Relaxed structures from a DFT study of W (Im-3m); in shear on (123) along [11-1]

They can include metastable forms, forms that only their symmetry keeps from distorting, and reference structures, such as a clean host or a free molecule. Many lattices were held, and may come from another functional.

The crystal (W), relaxed in r2SCAN with its shear strain held at 1.4% and its other strains free:
{"group": "P-1", "cell": {"a": 2.734, "b": 2.738, "c": 2.742, "alpha": 109.24, "beta": 109.0, "gamma": 109.77}, "sites": [["W", "1a", 0, 0, 0]]}

The crystal (W), relaxed in r2SCAN with its shear strain held at 3.5% and its other strains free:
{"group": "P-1", "cell": {"a": 2.722, "b": 2.733, "c": 2.741, "alpha": 108.9, "beta": 108.28, "gamma": 110.2}, "sites": [["W", "1a", 0, 0, 0]]}

The crystal (W), relaxed in r2SCAN with its shear strain held at 7% and its other strains free:
{"group": "P-1", "cell": {"a": 2.706, "b": 2.724, "c": 2.734, "alpha": 108.29, "beta": 106.98, "gamma": 110.88}, "sites": [["W", "1a", 0, 0, 0]]}

The crystal (W), relaxed in r2SCAN with its shear strain held at 10.5% and its other strains free:
{"group": "P-1", "cell": {"a": 2.694, "b": 2.717, "c": 2.722, "alpha": 107.61, "beta": 105.64, "gamma": 111.5}, "sites": [["W", "1a", 0, 0, 0]]}

The crystal (W), relaxed in r2SCAN with its shear strain held at 14% and its other strains free:
{"group": "P-1", "cell": {"a": 2.686, "b": 2.71, "c": 2.71, "alpha": 106.96, "beta": 112.01, "gamma": 104.27}, "sites": [["W", "1a", 0, 0, 0]]}

The crystal (W), relaxed in r2SCAN with its shear strain held at 17.5% and its other strains free:
{"group": "P-1", "cell": {"a": 2.68, "b": 2.701, "c": 2.704, "alpha": 106.43, "beta": 112.49, "gamma": 102.81}, "sites": [["W", "1a", 0, 0, 0]]}

The crystal (W), relaxed in r2SCAN with its shear strain held at 21% and its other strains free:
{"group": "P-1", "cell": {"a": 2.679, "b": 2.693, "c": 2.703, "alpha": 106.21, "beta": 113.14, "gamma": 101.07}, "sites": [["W", "1a", 0, 0, 0]]}

The crystal (W), relaxed in r2SCAN with its shear strain held at 24.5% and its other strains free:
{"group": "P-1", "cell": {"a": 2.682, "b": 2.688, "c": 2.706, "alpha": 106.71, "beta": 113.86, "gamma": 98.79}, "sites": [["W", "1a", 0, 0, 0]]}

The crystal (W), relaxed in r2SCAN with its shear strain held at 28% and its other strains free:
{"group": "P-1", "cell": {"a": 2.688, "b": 2.691, "c": 2.721, "alpha": 114.71, "beta": 108.89, "gamma": 95.21}, "sites": [["W", "1a", 0, 0, 0]]}

The crystal (W), relaxed in r2SCAN with its shear strain held at 22.54% and its other strains free:
{"group": "P-1", "cell": {"a": 2.68, "b": 2.691, "c": 2.703, "alpha": 106.33, "beta": 113.43, "gamma": 100.15}, "sites": [["W", "1a", 0, 0, 0]]}

The crystal (W), relaxed in PBEsol with its shear strain held at 1.4% and its other strains free:
{"group": "P-1", "cell": {"a": 2.723, "b": 2.727, "c": 2.731, "alpha": 109.24, "beta": 109.0, "gamma": 109.77}, "sites": [["W", "1a", 0, 0, 0]]}

The crystal (W), relaxed in PBEsol with its shear strain held at 3.5% and its other strains free:
{"group": "P-1", "cell": {"a": 2.711, "b": 2.721, "c": 2.729, "alpha": 108.88, "beta": 108.27, "gamma": 110.22}, "sites": [["W", "1a", 0, 0, 0]]}

The crystal (W), relaxed in PBEsol with its shear strain held at 7% and its other strains free:
{"group": "P-1", "cell": {"a": 2.695, "b": 2.713, "c": 2.722, "alpha": 108.26, "beta": 107.0, "gamma": 110.92}, "sites": [["W", "1a", 0, 0, 0]]}

The crystal (W), relaxed in PBEsol with its shear strain held at 10.5% and its other strains free:
{"group": "P-1", "cell": {"a": 2.683, "b": 2.706, "c": 2.712, "alpha": 107.63, "beta": 105.65, "gamma": 111.53}, "sites": [["W", "1a", 0, 0, 0]]}

The crystal (W), relaxed in PBEsol with its shear strain held at 14% and its other strains free:
{"group": "P-1", "cell": {"a": 2.675, "b": 2.7, "c": 2.701, "alpha": 106.99, "beta": 104.25, "gamma": 112.12}, "sites": [["W", "1a", 0, 0, 0]]}

The crystal (W), relaxed in PBEsol with its shear strain held at 17.5% and its other strains free:
{"group": "P-1", "cell": {"a": 2.671, "b": 2.691, "c": 2.694, "alpha": 106.42, "beta": 112.68, "gamma": 102.81}, "sites": [["W", "1a", 0, 0, 0]]}

The crystal (W), relaxed in PBEsol with its shear strain held at 24.5% and its other strains free:
{"group": "P-1", "cell": {"a": 2.677, "b": 2.679, "c": 2.693, "alpha": 106.95, "beta": 114.01, "gamma": 98.62}, "sites": [["W", "1a", 0, 0, 0]]}

The crystal (W), relaxed in PBEsol with its shear strain held at 28% and its other strains free:
{"group": "P-1", "cell": {"a": 2.679, "b": 2.695, "c": 2.707, "alpha": 115.1, "beta": 109.36, "gamma": 94.87}, "sites": [["W", "1a", 0, 0, 0]]}

The crystal (W), relaxed in PBEsol with its shear strain held at 21% and its other strains free:
{"group": "P-1", "cell": {"a": 2.671, "b": 2.683, "c": 2.691, "alpha": 106.35, "beta": 113.29, "gamma": 100.97}, "sites": [["W", "1a", 0, 0, 0]]}

The crystal (W), relaxed in RPBE with its shear strain held at 1.4% and its other strains free:
{"group": "P-1", "cell": {"a": 2.759, "b": 2.763, "c": 2.767, "alpha": 109.24, "beta": 109.0, "gamma": 109.78}, "sites": [["W", "1a", 0, 0, 0]]}

The crystal (W), relaxed in RPBE with its shear strain held at 3.5% and its other strains free:
{"group": "P-1", "cell": {"a": 2.747, "b": 2.758, "c": 2.766, "alpha": 108.89, "beta": 108.27, "gamma": 110.23}, "sites": [["W", "1a", 0, 0, 0]]}

The crystal (W), relaxed in RPBE with its shear strain held at 7% and its other strains free:
{"group": "P-1", "cell": {"a": 2.732, "b": 2.75, "c": 2.759, "alpha": 108.28, "beta": 106.99, "gamma": 110.93}, "sites": [["W", "1a", 0, 0, 0]]}

The crystal (W), relaxed in RPBE with its shear strain held at 10.5% and its other strains free:
{"group": "P-1", "cell": {"a": 2.72, "b": 2.742, "c": 2.748, "alpha": 107.63, "beta": 105.64, "gamma": 111.58}, "sites": [["W", "1a", 0, 0, 0]]}

The crystal (W), relaxed in RPBE with its shear strain held at 14% and its other strains free:
{"group": "P-1", "cell": {"a": 2.712, "b": 2.737, "c": 2.737, "alpha": 107.01, "beta": 112.16, "gamma": 104.23}, "sites": [["W", "1a", 0, 0, 0]]}

The crystal (W), relaxed in RPBE with its shear strain held at 17.5% and its other strains free:
{"group": "P-1", "cell": {"a": 2.708, "b": 2.728, "c": 2.731, "alpha": 106.48, "beta": 112.69, "gamma": 102.77}, "sites": [["W", "1a", 0, 0, 0]]}

The crystal (W), relaxed in RPBE with its shear strain held at 24.5% and its other strains free:
{"group": "P-1", "cell": {"a": 2.713, "b": 2.717, "c": 2.732, "alpha": 107.04, "beta": 114.1, "gamma": 98.56}, "sites": [["W", "1a", 0, 0, 0]]}

The crystal (W), relaxed in RPBE with its shear strain held at 21% and its other strains free:
{"group": "P-1", "cell": {"a": 2.708, "b": 2.721, "c": 2.728, "alpha": 106.39, "beta": 113.33, "gamma": 100.95}, "sites": [["W", "1a", 0, 0, 0]]}

The crystal (W), relaxed in RPBE with its shear strain held at 28% and its other strains free:
{"group": "P-1", "cell": {"a": 2.718, "b": 2.727, "c": 2.748, "alpha": 115.07, "beta": 109.53, "gamma": 94.76}, "sites": [["W", "1a", 0, 0, 0]]}
